Relaxed crystal structures

CaMg14CrO16 (Pmmm), relaxed in HSE06:
{"group": "Pmmm", "cell": {"a": 4.268, "b": 8.456, "c": 8.601}, "sites": [["Ca", "1a", 0, 0, 0], ["Mg", "1c", 0, 0, 0.5], ["Mg", "1g", 0, 0.5, 0.5], ["Mg", "2o", 0.5, 0.2553, 0], ["Mg", "2p", 0.5, 0.2507, 0.5], ["Mg", "2s", 0.5, 0, 0.2567], ["Mg", "2t", 0.5, 0.5, 0.2541], ["Mg", "4u", 0, 0.2539, 0.2562], ["Cr", "1e", 0, 0.5, 0], ["O", "1b", 0.5, 0, 0], ["O", "1d", 0.5, 0, 0.5], ["O", "1f", 0.5, 0.5, 0], ["O", "1h", 0.5, 0.5, 0.5], ["O", "2m", 0, 0.2634, 0], ["O", "2n", 0, 0.2496, 0.5], ["O", "2q", 0, 0, 0.2631], ["O", "2r", 0, 0.5, 0.2657], ["O", "4v", 0.5, 0.2502, 0.2496]]}

CaMg28Cr2SnO32 (Fmm2), relaxed in HSE06:
{"group": "Fmm2", "cell": {"a": 8.588, "b": 17.19, "c": 17.047}, "sites": [["Ca", "4a", 0, 0, 0], ["Mg", "8b", 0.25, 0.25, 0.1234], ["Mg", "8b", 0.25, 0.25, 0.3723], ["Mg", "8c", 0, 0.1267, 0.6256], ["Mg", "8c", 0, 0.1274, 0.872], ["Mg", "8c", 0, 0.1282, 0.1258], ["Mg", "8c", 0, 0.13, 0.3704], ["Mg", "8c", 0, 0.248, 0.748], ["Mg", "8c", 0, 0.2484, 0.9981], ["Mg", "8d", 0.2493, 0, 0.6284], ["Mg", "8d", 0.2495, 0, 0.8701], ["Mg", "16e", 0.2469, 0.1268, 0.2484], ["Mg", "16e", 0.25, 0.1291, 0.4974], ["Cr", "4a", 0, 0, 0.2486], ["Cr", "4a", 0, 0, 0.7531], ["Sn", "4a", 0, 0, 0.4992], ["O", "4a", 0, 0, 0.1298], ["O", "4a", 0, 0, 0.3684], ["O", "4a", 0, 0, 0.6403], ["O", "4a", 0, 0, 0.8692], ["O", "8b", 0.25, 0.25, 0.2475], ["O", "8b", 0.25, 0.25, 0.4982], ["O", "8c", 0, 0.1281, 0.749], ["O", "8c", 0, 0.1317, 0.9986], ["O", "8c", 0, 0.1353, 0.2481], ["O", "8c", 0, 0.136, 0.4954], ["O", "8c", 0, 0.2482, 0.8723], ["O", "8c", 0, 0.2491, 0.6235], ["O", "8d", 0.2375, 0, 0.2493], ["O", "8d", 0.2453, 0, 0.993], ["O", "16e", 0.2495, 0.1241, 0.6229], ["O", "16e", 0.2496, 0.1255, 0.3725]]}

CaBiMg28Cr2O32 (Cm), relaxed in HSE06:
{"group": "Cm", "cell": {"a": 17.061, "b": 8.549, "c": 12.114, "beta": 134.02}, "sites": [["Ca", "2a", 0, 0, 0], ["Bi", "2a", 0.4997, 0, 0.0138], ["Mg", "2a", 0.0009, 0, 0.2555], ["Mg", "2a", 0.2372, 0, 0.733], ["Mg", "2a", 0.2484, 0, 0.4971], ["Mg", "2a", 0.2558, 0, 0.2553], ["Mg", "2a", 0.4977, 0, 0.7453], ["Mg", "2a", 0.4991, 0, 0.5], ["Mg", "2a", 0.5044, 0, 0.2635], ["Mg", "2a", 0.7429, 0, 0.7408], ["Mg", "2a", 0.755, 0, 0.5058], ["Mg", "2a", 0.7604, 0, 0.2596], ["Mg", "2a", 0.998, 0, 0.7426], ["Mg", "2a", 0.9986, 0, 0.4981], ["Mg", "4b", 0.1204, 0.251, 0.7424], ["Mg", "4b", 0.124, 0.2508, 0.4995], ["Mg", "4b", 0.1285, 0.2513, 0.9994], ["Mg", "4b", 0.1333, 0.2481, 0.2641], ["Mg", "4b", 0.3665, 0.2514, 0.9936], ["Mg", "4b", 0.3691, 0.249, 0.7401], ["Mg", "4b", 0.376, 0.2491, 0.5003], ["Mg", "4b", 0.3774, 0.248, 0.2537], ["Cr", "2a", 0.2436, 0, 0.993], ["Cr", "2a", 0.7527, 0, 0.001], ["O", "2a", 0.1115, 0, 0.7278], ["O", "2a", 0.1219, 0, 0.4953], ["O", "2a", 0.1303, 0, 0], ["O", "2a", 0.1316, 0, 0.2629], ["O", "2a", 0.3418, 0, 0.9631], ["O", "2a", 0.3583, 0, 0.7257], ["O", "2a", 0.3743, 0, 0.4992], ["O", "2a", 0.3845, 0, 0.266], ["O", "2a", 0.6152, 0, 0.7328], ["O", "2a", 0.6253, 0, 0.4987], ["O", "2a", 0.6425, 0, 0.0096], ["O", "2a", 0.6515, 0, 0.2806], ["O", "2a", 0.8682, 0, 0.9981], ["O", "2a", 0.8686, 0, 0.7367], ["O", "2a", 0.8784, 0, 0.5031], ["O", "2a", 0.8845, 0, 0.266], ["O", "4b", 0, 0.2516, 0.2484], ["O", "4b", 0.2461, 0.254, 0.7447], ["O", "4b", 0.2491, 0.2484, 0.9988], ["O", "4b", 0.2504, 0.2472, 0.2492], ["O", "4b", 0.2504, 0.2494, 0.5003], ["O", "4b", 0.4953, 0.2562, 0.9935], ["O", "4b", 0.4989, 0.2486, 0.498], ["O", "4b", 0.4998, 0.2478, 0.7508]]}

CaMg28HgCr2O32 (Fmmm), relaxed in HSE06:
{"group": "Fmmm", "cell": {"a": 8.475, "b": 17.012, "c": 17.306}, "sites": [["Ca", "4a", 0, 0, 0], ["Mg", "8c", 0, 0.25, 0.25], ["Mg", "8i", 0, 0, 0.2483], ["Mg", "16j", 0.25, 0.25, 0.1274], ["Mg", "16k", 0.25, 0.1254, 0.25], ["Mg", "16m", 0, 0.127, 0.1281], ["Mg", "16m", 0, 0.1269, 0.3719], ["Mg", "16n", 0.2478, 0, 0.3706], ["Mg", "16o", 0.2475, 0.3716, 0], ["Hg", "4b", 0, 0, 0.5], ["Cr", "8h", 0, 0.2476, 0], ["O", "8d", 0.25, 0, 0.25], ["O", "8e", 0.25, 0.25, 0], ["O", "8f", 0.25, 0.25, 0.25], ["O", "8g", 0.2507, 0, 0], ["O", "8h", 0, 0.1303, 0], ["O", "8h", 0, 0.3634, 0], ["O", "8i", 0, 0, 0.131], ["O", "8i", 0, 0, 0.3637], ["O", "16m", 0, 0.125, 0.2494], ["O", "16m", 0, 0.2498, 0.1335], ["O", "32p", 0.2494, 0.1248, 0.3755]]}

CaBiMg28Cr2O32 (C2/m), relaxed in r2SCAN+U:
{"group": "C2/m", "cell": {"a": 17.172, "b": 8.583, "c": 12.114, "beta": 134.52}, "sites": [["Ca", "2a", 0, 0, 0], ["Bi", "2b", 0, 0.5, 0], ["Mg", "2c", 0, 0, 0.5], ["Mg", "2d", 0, 0.5, 0.5], ["Mg", "4i", 0.0012, 0, 0.2557], ["Mg", "4i", 0.2397, 0, 0.7398], ["Mg", "4i", 0.2476, 0, 0.4971], ["Mg", "4i", 0.2558, 0, 0.2564], ["Mg", "4i", 0.4994, 0, 0.2542], ["Mg", "8j", 0.1226, 0.2516, 0.7458], ["Mg", "8j", 0.1238, 0.251, 0.4992], ["Mg", "8j", 0.1313, 0.2483, 0.2605], ["Mg", "8j", 0.1307, 0.2501, 0.0017], ["Cr", "4i", 0.2435, 0, 0.9954], ["O", "4e", 0.25, 0.25, 0], ["O", "4f", 0.25, 0.25, 0.5], ["O", "4g", 0, 0.243, 0], ["O", "4h", 0, 0.2511, 0.5], ["O", "4i", 0.1143, 0, 0.7321], ["O", "4i", 0.1224, 0, 0.497], ["O", "4i", 0.1294, 0, 0.0006], ["O", "4i", 0.1319, 0, 0.2638], ["O", "4i", 0.3521, 0, 0.9859], ["O", "4i", 0.3555, 0, 0.7263], ["O", "4i", 0.3751, 0, 0.5016], ["O", "4i", 0.3836, 0, 0.2663], ["O", "8j", 0.0001, 0.2521, 0.7517], ["O", "8j", 0.2487, 0.2522, 0.7489]]}

CaAgMg28Cr2O32 (Fmm2), relaxed in HSE06:
{"group": "Fmm2", "cell": {"a": 8.575, "b": 16.951, "c": 16.99}, "sites": [["Ag", "4a", 0, 0, 0], ["Ca", "4a", 0, 0, 0.5004], ["Mg", "8b", 0.25, 0.25, 0.1249], ["Mg", "8b", 0.25, 0.25, 0.3752], ["Mg", "8c", 0, 0.1255, 0.1243], ["Mg", "8c", 0, 0.1258, 0.8765], ["Mg", "8c", 0, 0.1268, 0.3746], ["Mg", "8c", 0, 0.1269, 0.6252], ["Mg", "8c", 0, 0.2478, 0.5001], ["Mg", "8c", 0, 0.2497, 0.2501], ["Mg", "8d", 0.244, 0, 0.1255], ["Mg", "8d", 0.2442, 0, 0.8747], ["Mg", "16e", 0.244, 0.1267, 0.0001], ["Mg", "16e", 0.2498, 0.1251, 0.25], ["Cr", "4a", 0, 0, 0.2531], ["Cr", "4a", 0, 0, 0.7479], ["O", "4a", 0, 0, 0.1385], ["O", "4a", 0, 0, 0.3698], ["O", "4a", 0, 0, 0.6319], ["O", "4a", 0, 0, 0.8607], ["O", "8b", 0.25, 0.25, 0], ["O", "8b", 0.25, 0.25, 0.2501], ["O", "8c", 0, 0.1224, 0.7492], ["O", "8c", 0, 0.1257, 0.2509], ["O", "8c", 0, 0.1314, 0.5001], ["O", "8c", 0, 0.1377, 0.0001], ["O", "8c", 0, 0.2491, 0.6279], ["O", "8c", 0, 0.2498, 0.3723], ["O", "8d", 0.2311, 0, 0.7494], ["O", "8d", 0.2464, 0, 0.5], ["O", "16e", 0.2491, 0.1246, 0.1253], ["O", "16e", 0.249, 0.1245, 0.8747]]}

CaMg28ZnCr2O32 (Fmmm), relaxed in HSE06:
{"group": "Fmmm", "cell": {"a": 8.43, "b": 16.865, "c": 17.188}, "sites": [["Ca", "4a", 0, 0, 0], ["Mg", "8c", 0, 0.25, 0.25], ["Mg", "8i", 0, 0, 0.2498], ["Mg", "16j", 0.25, 0.25, 0.1272], ["Mg", "16k", 0.25, 0.1251, 0.25], ["Mg", "16m", 0, 0.1257, 0.3734], ["Mg", "16m", 0, 0.1269, 0.1279], ["Mg", "16n", 0.2469, 0, 0.3728], ["Mg", "16o", 0.2466, 0.3735, 0], ["Zn", "4b", 0, 0, 0.5], ["Cr", "8h", 0, 0.2503, 0], ["O", "8d", 0.25, 0, 0.25], ["O", "8e", 0.25, 0.25, 0], ["O", "8f", 0.25, 0.25, 0.25], ["O", "8g", 0.2624, 0, 0], ["O", "8h", 0, 0.1313, 0], ["O", "8h", 0, 0.3717, 0], ["O", "8i", 0, 0, 0.1305], ["O", "8i", 0, 0, 0.3719], ["O", "16m", 0, 0.1242, 0.2503], ["O", "16m", 0, 0.2498, 0.3671], ["O", "32p", 0.2499, 0.1249, 0.1245]]}

CaMg28FeCr2O32 (Fmmm), relaxed in HSE06:
{"group": "Fmmm", "cell": {"a": 8.428, "b": 16.884, "c": 17.202}, "sites": [["Ca", "4a", 0, 0, 0], ["Mg", "8c", 0, 0.25, 0.25], ["Mg", "8i", 0, 0, 0.2498], ["Mg", "16j", 0.25, 0.25, 0.1273], ["Mg", "16k", 0.25, 0.1253, 0.25], ["Mg", "16m", 0, 0.1255, 0.3736], ["Mg", "16m", 0, 0.1269, 0.128], ["Mg", "16n", 0.247, 0, 0.3722], ["Mg", "16o", 0.2468, 0.373, 0], ["Fe", "4b", 0, 0, 0.5], ["Cr", "8h", 0, 0.2501, 0], ["O", "8d", 0.25, 0, 0.25], ["O", "8e", 0.25, 0.25, 0], ["O", "8f", 0.25, 0.25, 0.25], ["O", "8g", 0.263, 0, 0], ["O", "8h", 0, 0.1311, 0], ["O", "8h", 0, 0.3705, 0], ["O", "8i", 0, 0, 0.1305], ["O", "8i", 0, 0, 0.3707], ["O", "16m", 0, 0.1243, 0.2502], ["O", "16m", 0, 0.2498, 0.367], ["O", "32p", 0.2498, 0.1249, 0.1244]]}

CaMg28CoCr2O32 (Fmm2), relaxed in HSE06:
{"group": "Fmm2", "cell": {"a": 8.528, "b": 16.873, "c": 16.889}, "sites": [["Ca", "4a", 0, 0, 0], ["Mg", "8b", 0.25, 0.25, 0.1245], ["Mg", "8b", 0.25, 0.25, 0.3751], ["Mg", "8c", 0, 0.1244, 0.623], ["Mg", "8c", 0, 0.1246, 0.377], ["Mg", "8c", 0, 0.127, 0.1248], ["Mg", "8c", 0, 0.1267, 0.8743], ["Mg", "8c", 0, 0.2494, 0.9998], ["Mg", "8c", 0, 0.2497, 0.7498], ["Mg", "8d", 0.2431, 0, 0.3756], ["Mg", "8d", 0.243, 0, 0.6241], ["Mg", "16e", 0.2433, 0.1254, 0.4998], ["Mg", "16e", 0.2498, 0.125, 0.7498], ["Co", "4a", 0, 0, 0.4996], ["Cr", "4a", 0, 0, 0.2491], ["Cr", "4a", 0, 0, 0.7506], ["O", "4a", 0, 0, 0.1322], ["O", "4a", 0, 0, 0.3654], ["O", "4a", 0, 0, 0.6326], ["O", "4a", 0, 0, 0.8687], ["O", "8b", 0.25, 0.25, 0.2498], ["O", "8b", 0.25, 0.25, 0.4998], ["O", "8c", 0, 0.1223, 0.2496], ["O", "8c", 0, 0.1253, 0.75], ["O", "8c", 0, 0.1313, 0.9998], ["O", "8c", 0, 0.1323, 0.4998], ["O", "8c", 0, 0.2497, 0.1269], ["O", "8c", 0, 0.2496, 0.3727], ["O", "8d", 0.2314, 0, 0.2495], ["O", "8d", 0.2453, 0, 0.4998], ["O", "16e", 0.2497, 0.1246, 0.3744], ["O", "16e", 0.2498, 0.1246, 0.6251]]}

CaMg28PdCr2O32 (Fmm2), relaxed in HSE06:
{"group": "Fmm2", "cell": {"a": 8.526, "b": 16.882, "c": 17.098}, "sites": [["Ca", "4a", 0, 0, 0], ["Mg", "8b", 0.25, 0.25, 0.1254], ["Mg", "8b", 0.25, 0.25, 0.3755], ["Mg", "8c", 0, 0.1242, 0.3756], ["Mg", "8c", 0, 0.1245, 0.6244], ["Mg", "8c", 0, 0.1269, 0.1257], ["Mg", "8c", 0, 0.127, 0.8754], ["Mg", "8c", 0, 0.2489, 0.0003], ["Mg", "8c", 0, 0.2499, 0.2504], ["Mg", "8d", 0.2419, 0, 0.3747], ["Mg", "8d", 0.2422, 0, 0.6259], ["Mg", "16e", 0.2445, 0.1265, 0.5003], ["Mg", "16e", 0.2496, 0.1251, 0.2505], ["Pd", "4a", 0, 0, 0.5005], ["Cr", "4a", 0, 0, 0.2455], ["Cr", "4a", 0, 0, 0.754], ["O", "4a", 0, 0, 0.1294], ["O", "4a", 0, 0, 0.3584], ["O", "4a", 0, 0, 0.6431], ["O", "4a", 0, 0, 0.8697], ["O", "8b", 0.25, 0.25, 0.0005], ["O", "8b", 0.25, 0.25, 0.2504], ["O", "8c", 0, 0.1229, 0.752], ["O", "8c", 0, 0.1264, 0.2488], ["O", "8c", 0, 0.1316, 0.0004], ["O", "8c", 0, 0.1346, 0.5004], ["O", "8c", 0, 0.2495, 0.6276], ["O", "8c", 0, 0.2497, 0.8731], ["O", "8d", 0.232, 0, 0.7515], ["O", "8d", 0.2489, 0, 0.5003], ["O", "16e", 0.249, 0.1244, 0.6256], ["O", "16e", 0.2492, 0.1247, 0.3753]]}

CaMg28Cr2VO32 (Fmm2), relaxed in HSE06:
{"group": "Fmm2", "cell": {"a": 8.517, "b": 17.05, "c": 16.843}, "sites": [["Ca", "4a", 0, 0, 0], ["Mg", "8b", 0.25, 0.25, 0.1248], ["Mg", "8b", 0.25, 0.25, 0.3744], ["Mg", "8c", 0, 0.1258, 0.3745], ["Mg", "8c", 0, 0.1271, 0.1259], ["Mg", "8c", 0, 0.1267, 0.6256], ["Mg", "8c", 0, 0.1279, 0.8726], ["Mg", "8c", 0, 0.2482, 0.2497], ["Mg", "8c", 0, 0.2497, 0.4996], ["Mg", "8d", 0.2459, 0, 0.6262], ["Mg", "8d", 0.2498, 0, 0.3729], ["Mg", "16e", 0.2464, 0.1262, 0.7496], ["Mg", "16e", 0.2479, 0.1268, 0.4996], ["Cr", "4a", 0, 0, 0.2508], ["Cr", "4a", 0, 0, 0.7484], ["V", "4a", 0, 0, 0.4992], ["O", "4a", 0, 0, 0.132], ["O", "4a", 0, 0, 0.3717], ["O", "4a", 0, 0, 0.6254], ["O", "4a", 0, 0, 0.8691], ["O", "8b", 0.25, 0.25, 0.2496], ["O", "8b", 0.25, 0.25, 0.4996], ["O", "8c", 0, 0.1269, 0.2499], ["O", "8c", 0, 0.1274, 0.4998], ["O", "8c", 0, 0.1312, 0.9995], ["O", "8c", 0, 0.1347, 0.7494], ["O", "8c", 0, 0.2494, 0.1243], ["O", "8c", 0, 0.2485, 0.375], ["O", "8d", 0.238, 0, 0.7494], ["O", "8d", 0.2427, 0, 0.4996], ["O", "16e", 0.25, 0.1246, 0.1246], ["O", "16e", 0.2498, 0.1246, 0.8746]]}
